Relaxed crystal structures

MgSe (F-43m), relaxed in HSEsol:
{"group": "F-43m", "cell": {"a": 5.92}, "sites": [["Mg", "4a", 0, 0, 0], ["Se", "4c", 0.25, 0.25, 0.25]]}

Mg27TeSe26 (F-43m), relaxed in HSEsol:
{"group": "F-43m", "cell": {"a": 17.799}, "sites": [["Te", "4a", 0, 0, 0], ["Se", "48h", 0.1679, 0.1679, -0.0006], ["Se", "24f", 0.3334, 0, 0], ["Se", "16e", 0.3333, 0.3333, 0.3333], ["Se", "16e", 0.6667, 0.6667, 0.6667], ["Mg", "16e", 0.0884, 0.0884, 0.0884], ["Mg", "16e", 0.4166, 0.4166, 0.4166], ["Mg", "4d", 0.75, 0.75, 0.75], ["Mg", "24g", 0.0835, 0.25, 0.25], ["Mg", "48h", 0.0833, 0.0833, 0.7497]]}

NaMg26Se26I (F-43m), relaxed in HSEsol:
{"group": "F-43m", "cell": {"a": 17.857}, "sites": [["I", "4a", 0, 0, 0], ["Se", "48h", 0.1674, 0.1674, -0.0014], ["Se", "24f", 0.3337, 0, 0], ["Se", "16e", 0.3332, 0.3332, 0.3332], ["Se", "16e", 0.662, 0.662, 0.662], ["Mg", "16e", 0.094, 0.094, 0.094], ["Mg", "16e", 0.4171, 0.4171, 0.4171], ["Na", "4d", 0.75, 0.75, 0.75], ["Mg", "24g", 0.0828, 0.25, 0.25], ["Mg", "48h", 0.0832, 0.0832, 0.7469]]}

LiMg26Se26I (F-43m), relaxed in HSEsol:
{"group": "F-43m", "cell": {"a": 17.79}, "sites": [["I", "4a", 0, 0, 0], ["Se", "48h", 0.1675, 0.1675, -0.0016], ["Se", "24f", 0.3332, 0, 0], ["Se", "16e", 0.3333, 0.3333, 0.3333], ["Se", "16e", 0.6678, 0.6678, 0.6678], ["Mg", "16e", 0.0939, 0.0939, 0.0939], ["Mg", "16e", 0.4171, 0.4171, 0.4171], ["Li", "4d", 0.75, 0.75, 0.75], ["Mg", "24g", 0.0828, 0.25, 0.25], ["Mg", "48h", 0.0849, 0.0849, 0.7466]]}

LiMg26Se26I (F-43m), relaxed in PBEsol:
{"group": "F-43m", "cell": {"a": 17.854}, "sites": [["I", "4a", 0, 0, 0], ["Se", "48h", 0.1675, 0.1675, -0.0018], ["Se", "24f", 0.3333, 0, 0], ["Se", "16e", 0.3333, 0.3333, 0.3333], ["Se", "16e", 0.6682, 0.6682, 0.6682], ["Mg", "16e", 0.094, 0.094, 0.094], ["Mg", "16e", 0.4171, 0.4171, 0.4171], ["Li", "4d", 0.75, 0.75, 0.75], ["Mg", "24g", 0.0828, 0.25, 0.25], ["Mg", "48h", 0.0848, 0.0848, 0.7463]]}

LiMg26Se26At (F-43m), relaxed in HSEsol:
{"group": "F-43m", "cell": {"a": 17.809}, "sites": [["At", "4a", 0, 0, 0], ["Se", "48h", 0.1678, 0.1678, -0.0017], ["Se", "24f", 0.3333, 0, 0], ["Se", "16e", 0.3332, 0.3332, 0.3332], ["Se", "16e", 0.6678, 0.6678, 0.6678], ["Mg", "16e", 0.0955, 0.0955, 0.0955], ["Mg", "16e", 0.4171, 0.4171, 0.4171], ["Li", "4d", 0.75, 0.75, 0.75], ["Mg", "24g", 0.0828, 0.25, 0.25], ["Mg", "48h", 0.0848, 0.0848, 0.7464]]}

AgMg26Se26I (F-43m), relaxed in HSEsol:
{"group": "F-43m", "cell": {"a": 17.819}, "sites": [["I", "4a", 0, 0, 0], ["Se", "48h", 0.1675, 0.1675, -0.0014], ["Se", "24f", 0.3334, 0, 0], ["Se", "16e", 0.3333, 0.3333, 0.3333], ["Se", "16e", 0.6649, 0.6649, 0.6649], ["Mg", "16e", 0.094, 0.094, 0.094], ["Mg", "16e", 0.4171, 0.4171, 0.4171], ["Ag", "4d", 0.75, 0.75, 0.75], ["Mg", "24g", 0.0829, 0.25, 0.25], ["Mg", "48h", 0.0841, 0.0841, 0.747]]}

AgMg26Se26At (F-43m), relaxed in HSEsol:
{"group": "F-43m", "cell": {"a": 17.837}, "sites": [["At", "4a", 0, 0, 0], ["Se", "48h", 0.1678, 0.1678, -0.0015], ["Se", "24f", 0.3334, 0, 0], ["Se", "16e", 0.3332, 0.3332, 0.3332], ["Se", "16e", 0.6649, 0.6649, 0.6649], ["Mg", "16e", 0.0955, 0.0955, 0.0955], ["Mg", "16e", 0.4171, 0.4171, 0.4171], ["Ag", "4d", 0.75, 0.75, 0.75], ["Mg", "24g", 0.0828, 0.25, 0.25], ["Mg", "48h", 0.0841, 0.0841, 0.7469]]}

Mg26AlSbSe26 (F-43m), relaxed in HSEsol:
{"group": "F-43m", "cell": {"a": 17.787}, "sites": [["Sb", "4a", 0, 0, 0], ["Se", "48h", 0.169, 0.169, 0.0003], ["Se", "24f", 0.3331, 0, 0], ["Se", "16e", 0.3333, 0.3333, 0.3333], ["Se", "16e", 0.6714, 0.6714, 0.6714], ["Mg", "16e", 0.0856, 0.0856, 0.0856], ["Mg", "16e", 0.4163, 0.4163, 0.4163], ["Al", "4d", 0.75, 0.75, 0.75], ["Mg", "24g", 0.0843, 0.25, 0.25], ["Mg", "48h", 0.0829, 0.0829, 0.753]]}

AgMg26Se26At (R3m), relaxed in HSEsol:
{"group": "R3m", "cell": {"a": 12.61, "c": 30.848}, "sites": [["At", "3a", 0, 0, 0.0041], ["Se", "3a", 0, 0, 0.3333], ["Se", "3a", 0, 0, 0.6669], ["Se", "9b", -0.1169, 0.1169, 0.1122], ["Se", "9b", 0.111, -0.111, -0.1118], ["Se", "9b", 0.1109, -0.1109, 0.2224], ["Se", "9b", -0.1111, 0.1111, -0.2222], ["Se", "9b", 0.2227, -0.2227, 0.1112], ["Se", "9b", -0.2224, 0.2224, -0.1111], ["Se", "18c", 0.3366, 0.0013, 0.0005], ["Ag", "3a", 0, 0, 0.1041], ["Mg", "3a", 0, 0, 0.4168], ["Mg", "3a", 0, 0, 0.7505], ["Mg", "9b", -0.111, 0.111, 0.1936], ["Mg", "9b", 0.1231, -0.1231, -0.0306], ["Mg", "9b", 0.111, -0.111, 0.3054], ["Mg", "9b", -0.1117, 0.1117, -0.1392], ["Mg", "9b", 0.2219, -0.2219, 0.1944], ["Mg", "9b", -0.2228, 0.2228, -0.0281], ["Mg", "18c", 0.3335, -0.0002, 0.0844]]}

AgMg26Se26At (Cm), relaxed in HSEsol:
{"group": "Cm", "cell": {"a": 21.844, "b": 12.614, "c": 12.611, "beta": 125.28}, "sites": [["At", "2a", -0.0009, 0, -0.0012], ["Se", "2a", -0.0015, 0, 0.3338], ["Se", "2a", -0.0016, 0, 0.6615], ["Se", "2a", 0.3331, 0, -0.0009], ["Se", "2a", 0.3337, 0, 0.3333], ["Se", "2a", 0.3327, 0, 0.6659], ["Se", "2a", 0.6674, 0, 0.0006], ["Se", "2a", 0.6649, 0, 0.3264], ["Se", "2a", 0.6637, 0, 0.6682], ["Se", "4b", 0.0015, 0.3359, 0.0016], ["Se", "4b", 0.0001, 0.3335, 0.3334], ["Se", "4b", -0.0001, 0.3334, 0.6656], ["Se", "4b", 0.3322, 0.3334, 0.0012], ["Se", "4b", 0.3335, 0.3338, 0.333], ["Se", "4b", 0.3333, 0.3305, 0.6632], ["Se", "4b", 0.6679, 0.3306, 0.001], ["Se", "4b", 0.6677, 0.3306, 0.3338], ["Se", "4b", 0.6665, 0.3338, 0.6658], ["Mg", "2a", 0.0945, 0, 0.9038], ["Mg", "2a", 0.0953, 0, 0.2847], ["Mg", "2a", 0.0835, 0, 0.5833], ["Mg", "2a", 0.4168, 0, 0.9156], ["Mg", "2a", 0.4173, 0, 0.2502], ["Mg", "2a", 0.417, 0, 0.5842], ["Mg", "2a", 0.7473, 0, 0.9115], ["Mg", "2a", 0.749, 0, 0.2504], ["Ag", "2a", 0.7466, 0, 0.5809], ["Mg", "4b", 0.0828, 0.3359, 0.9139], ["Mg", "4b", 0.0842, 0.3372, 0.2523], ["Mg", "4b", 0.0841, 0.3353, 0.5842], ["Mg", "4b", 0.4035, 0.3079, 0.9011], ["Mg", "4b", 0.4168, 0.331, 0.2511], ["Mg", "4b", 0.4158, 0.331, 0.583], ["Mg", "4b", 0.7498, 0.333, 0.9153], ["Mg", "4b", 0.7518, 0.333, 0.252], ["Mg", "4b", 0.7512, 0.3315, 0.584]]}
